Relaxed crystal structures

Be4S5 (C2/c), relaxed in r2SCAN:
{"group": "C2/c", "cell": {"a": 4.917, "b": 4.917, "c": 22.728, "beta": 90.64}, "sites": [["S", "4e", 0, 0.9872, 0.25], ["Be", "8f", 0.7527, 0.2372, 0.3031], ["S", "8f", 0.0056, 0.487, 0.3564], ["Be", "8f", 0.2569, 0.2386, 0.4106], ["S", "8f", 0.0667, 0.9313, 0.4593]]}

BeS (Imm2), relaxed in r2SCAN:
{"group": "Imm2", "cell": {"a": 3.44, "b": 17.567, "c": 14.367}, "sites": [["Be", "2a", 0, 0, 0.3333], ["Be", "2a", 0, 0, 0.6776], ["S", "2b", 0, 0.5, 0.9156], ["S", "2b", 0, 0.5, 0.2604], ["Be", "4d", 0, 0.6263, 0.6776], ["Be", "4d", 0, 0.5987, 0.0034], ["Be", "4d", 0, 0.5987, 0.3499], ["S", "4d", 0, 0.0987, 0.2451], ["S", "4d", 0, 0.0969, 0.5872], ["S", "4d", 0, 0.1009, 0.9294], ["Be", "4d", 0, 0.2004, -0.0022], ["Be", "4d", 0, 0.2039, 0.3357], ["Be", "4d", 0, 0.1945, 0.6722], ["S", "4d", 0, 0.7088, 0.5837], ["S", "4d", 0, 0.6965, 0.9175], ["S", "4d", 0, 0.6978, 0.2552]]}

ZnBe13S15 (P3m1), relaxed in r2SCAN:
{"group": "P3m1", "cell": {"a": 3.48, "c": 41.104}, "sites": [["S", "1a", 0, 0, 0], ["Be", "1b", "1/3", "2/3", 0.0162], ["S", "1b", "1/3", "2/3", 0.0673], ["Be", "1c", "2/3", "1/3", 0.0845], ["S", "1c", "2/3", "1/3", 0.1354], ["Be", "1a", 0, 0, 0.1525], ["S", "1a", 0, 0, 0.2034], ["Be", "1b", "1/3", "2/3", 0.2206], ["S", "1b", "1/3", "2/3", 0.2715], ["Be", "1c", "2/3", "1/3", 0.2887], ["S", "1c", "2/3", "1/3", 0.3396], ["Be", "1a", 0, 0, 0.3567], ["S", "1a", 0, 0, 0.4076], ["Be", "1b", "1/3", "2/3", 0.4248], ["S", "1b", "1/3", "2/3", 0.4757], ["Be", "1c", "2/3", "1/3", 0.4928], ["S", "1c", "2/3", "1/3", 0.5437], ["Be", "1a", 0, 0, 0.5609], ["S", "1a", 0, 0, 0.6118], ["Be", "1b", "1/3", "2/3", 0.6289], ["S", "1b", "1/3", "2/3", 0.6798], ["Be", "1c", "2/3", "1/3", 0.697], ["S", "1c", "2/3", "1/3", 0.7479], ["Be", "1a", 0, 0, 0.765], ["S", "1a", 0, 0, 0.816], ["Be", "1b", "1/3", "2/3", 0.833], ["S", "1b", "1/3", "2/3", 0.8836], ["Zn", "1c", "2/3", "1/3", 0.9106], ["S", "1a", 0, 0, 0.9492]]}

ZnBe13S15 (Cm), relaxed in r2SCAN:
{"group": "Cm", "cell": {"a": 6.037, "b": 3.474, "c": 41.086, "beta": 90.62}, "sites": [["S", "2a", 0, 0, 0], ["Be", "2a", 0.6657, 0, 0.016], ["S", "2a", 0.6837, 0, 0.0671], ["Be", "2a", 0.3516, 0, 0.0843], ["S", "2a", 0.3554, 0, 0.1353], ["Be", "2a", 0.0236, 0, 0.1524], ["S", "2a", 0.0275, 0, 0.2034], ["Be", "2a", 0.6957, 0, 0.2205], ["S", "2a", 0.6997, 0, 0.2715], ["Be", "2a", 0.3678, 0, 0.2886], ["S", "2a", 0.3718, 0, 0.3396], ["Be", "2a", 0.0399, 0, 0.3567], ["S", "2a", 0.0439, 0, 0.4077], ["Be", "2a", 0.712, 0, 0.4248], ["S", "2a", 0.716, 0, 0.4758], ["Be", "2a", 0.3842, 0, 0.4929], ["S", "2a", 0.3881, 0, 0.5439], ["Be", "2a", 0.0563, 0, 0.5611], ["S", "2a", 0.0602, 0, 0.612], ["Be", "2a", 0.7284, 0, 0.6292], ["S", "2a", 0.7324, 0, 0.6801], ["Be", "2a", 0.4006, 0, 0.6973], ["S", "2a", 0.4045, 0, 0.7482], ["Be", "2a", 0.0727, 0, 0.7654], ["S", "2a", 0.0763, 0, 0.8163], ["Be", "2a", 0.7442, 0, 0.8334], ["S", "2a", 0.7543, 0, 0.884], ["Zn", "2a", 0.427, 0, 0.9109], ["S", "2a", 0.0742, 0, 0.9506]]}

Zn2Be7S8 (P-4m2), relaxed in r2SCAN:
{"group": "P-4m2", "cell": {"a": 3.471, "c": 22.334}, "sites": [["Zn", "2e", 0, 0, 0.0525], ["S", "2g", 0, 0.5, 0.1215], ["Be", "2f", 0.5, 0.5, 0.1753], ["S", "2g", 0, 0.5, 0.7707], ["Be", "2e", 0, 0, 0.2835], ["S", "2g", 0, 0.5, 0.3376], ["Be", "2f", 0.5, 0.5, 0.3917], ["S", "2g", 0, 0.5, 0.5541], ["Be", "1d", 0, 0, 0.5]]}

Zn2Be11S12 (C2), relaxed in r2SCAN:
{"group": "C2", "cell": {"a": 4.887, "b": 4.892, "c": 31.796, "beta": 92.84}, "sites": [["Zn", "4c", 0.9017, 0, 0.0331], ["S", "4c", 0.6103, 0.8175, 0.08], ["Be", "4c", 0.3753, 0.0719, 0.1181], ["S", "4c", 0.6394, 0.32, 0.1562], ["Be", "4c", 0.9016, 0.07, 0.1944], ["S", "4c", 0.6639, 0.8201, 0.2326], ["Be", "4c", 0.4262, 0.0701, 0.2708], ["S", "4c", 0.6885, 0.3201, 0.309], ["Be", "4c", 0.9508, 0.0701, 0.3472], ["S", "4c", 0.7131, 0.8201, 0.3854], ["Be", "4c", 0.4754, 0.0701, 0.4236], ["S", "4c", 0.7377, 0.3201, 0.4618], ["Be", "2b", 0, 0.0701, 0.5]]}

Zn2Be11S12 (C2), relaxed in r2SCAN:
{"group": "C2", "cell": {"a": 4.892, "b": 4.887, "c": 63.516, "beta": 90.01}, "sites": [["Be", "2a", 0, 0, 0], ["S", "4c", 0.7476, 0.2492, 0.019], ["Zn", "4c", 0.93, 0.5558, 0.0424], ["Zn", "4c", 0.9295, 0.7732, 0.0756], ["S", "4c", 0.2469, 0.5795, 0.099], ["Be", "4c", 0.0012, 0.3268, 0.1181], ["S", "4c", 0.7494, 0.5751, 0.1372], ["Be", "4c", -0.0005, 0.8251, 0.1563], ["S", "4c", 0.2495, 0.5752, 0.1753], ["Be", "4c", -0.0004, 0.3252, 0.1944], ["S", "4c", 0.7496, 0.5752, 0.2135], ["Be", "4c", -0.0004, 0.8252, 0.2326], ["S", "4c", 0.2496, 0.5752, 0.2517], ["Be", "4c", -0.0003, 0.3252, 0.2708], ["S", "4c", 0.7497, 0.5752, 0.2899], ["Be", "4c", -0.0003, 0.8252, 0.309], ["S", "4c", 0.2498, 0.5752, 0.3281], ["Be", "4c", -0.0002, 0.3252, 0.3472], ["S", "4c", 0.7498, 0.5752, 0.3663], ["Be", "4c", -0.0002, 0.8252, 0.3854], ["S", "4c", 0.2499, 0.5752, 0.4045], ["Be", "4c", -0.0001, 0.3252, 0.4236], ["S", "4c", 0.7499, 0.5752, 0.4427], ["Be", "4c", -0.0001, 0.8252, 0.4618], ["S", "4c", 0.25, 0.5752, 0.4809], ["Be", "2b", 0, 0.3252, 0.5]]}

Zn4Be13S16 (C2), relaxed in r2SCAN:
{"group": "C2", "cell": {"a": 4.937, "b": 4.941, "c": 42.23, "beta": 92.22}, "sites": [["Zn", "4c", 0.9038, 0, 0.0251], ["S", "4c", 0.5959, 0.8304, 0.0591], ["Zn", "4c", 0.3635, 0.0887, 0.0945], ["S", "4c", 0.6276, 0.3355, 0.1296], ["Be", "4c", 0.8867, 0.0852, 0.1577], ["S", "4c", 0.646, 0.8354, 0.1863], ["Be", "4c", 0.4055, 0.0854, 0.2149], ["S", "4c", 0.6649, 0.3354, 0.2434], ["Be", "4c", 0.9244, 0.0854, 0.2719], ["S", "4c", 0.6838, 0.8354, 0.3004], ["Be", "4c", 0.4433, 0.0854, 0.3289], ["S", "4c", 0.7028, 0.3354, 0.3574], ["Be", "4c", 0.9622, 0.0854, 0.3859], ["S", "4c", 0.7217, 0.8354, 0.4145], ["Be", "4c", 0.4811, 0.0854, 0.443], ["S", "4c", 0.7406, 0.3354, 0.4715], ["Be", "2b", 0, 0.0854, 0.5]]}

Zn3Be11S13 (P1), relaxed in r2SCAN:
{"group": "P1", "cell": {"a": 3.48, "b": 3.48, "c": 34.562, "alpha": 91.08, "beta": 90.94, "gamma": 90.06}, "sites": [["Zn", "1a", 0.858, 0.03, 0.0306], ["S", "1a", 0.0174, 0.5264, 0.0723], ["Zn", "1a", 0.527, 0.5198, 0.1156], ["S", "1a", 0.5286, 0.0287, 0.1586], ["Be", "1a", 0.0342, 0.0357, 0.1931], ["S", "1a", 0.0402, 0.5422, 0.2281], ["Be", "1a", 0.5459, 0.5487, 0.263], ["S", "1a", 0.5517, 0.0552, 0.298], ["Be", "1a", 0.0574, 0.0617, 0.3329], ["S", "1a", 0.0631, 0.5682, 0.3678], ["Be", "1a", 0.5688, 0.5747, 0.4028], ["S", "1a", 0.5745, 0.0813, 0.4377], ["Be", "1a", 0.0802, 0.0878, 0.4726], ["S", "1a", 0.0859, 0.5943, 0.5075], ["Be", "1a", 0.5916, 0.6008, 0.5425], ["S", "1a", 0.5973, 0.1073, 0.5774], ["Be", "1a", 0.103, 0.1138, 0.6123], ["S", "1a", 0.1087, 0.6203, 0.6473], ["Be", "1a", 0.6144, 0.6268, 0.6822], ["S", "1a", 0.6201, 0.1333, 0.7171], ["Be", "1a", 0.1258, 0.1398, 0.7521], ["S", "1a", 0.1315, 0.6463, 0.787], ["Be", "1a", 0.6373, 0.653, 0.8219], ["S", "1a", 0.643, 0.1596, 0.8568], ["Be", "1a", 0.1488, 0.1624, 0.8917], ["S", "1a", 0.1478, 0.6705, 0.9266], ["Zn", "1a", 0.644, 0.8002, 0.9694]]}

Zn2Be11S12 (C2/c), relaxed in r2SCAN:
{"group": "C2/c", "cell": {"a": 4.887, "b": 4.887, "c": 63.382, "beta": 92.66}, "sites": [["Be", "4e", 0, 0.8495, 0.25], ["S", "8f", 0.7615, 0.0995, 0.2692], ["Be", "8f", 0.0231, 0.3495, 0.2883], ["S", "8f", 0.2846, 0.0995, 0.3075], ["Be", "8f", 0.0462, 0.8495, 0.3267], ["S", "8f", 0.8077, 0.0995, 0.3458], ["Be", "8f", 0.0693, 0.3495, 0.365], ["S", "8f", 0.3308, 0.0995, 0.3842], ["Be", "8f", 0.0923, 0.8495, 0.4033], ["S", "8f", 0.8538, 0.0996, 0.4225], ["Be", "8f", 0.1167, 0.3482, 0.4416], ["S", "8f", 0.3775, 0.0988, 0.4607], ["Zn", "8f", 0.092, 0.8986, 0.4844]]}

Zn2Be11S12 (I-4m2), relaxed in r2SCAN:
{"group": "I-4m2", "cell": {"a": 3.443, "c": 62.8}, "sites": [["Be", "2a", 0, 0, 0], ["S", "4f", 0, 0.5, 0.0194], ["Be", "4e", 0, 0, 0.4612], ["S", "4f", 0, 0.5, 0.9419], ["Be", "4e", 0, 0, 0.0775], ["S", "4f", 0, 0.5, 0.0969], ["Be", "4e", 0, 0, 0.3837], ["S", "4f", 0, 0.5, 0.8643], ["Be", "4e", 0, 0, 0.155], ["S", "4f", 0, 0.5, 0.1744], ["Be", "4e", 0, 0, 0.3062], ["S", "4f", 0, 0.5, 0.7871], ["Zn", "4e", 0, 0, 0.2378]]}
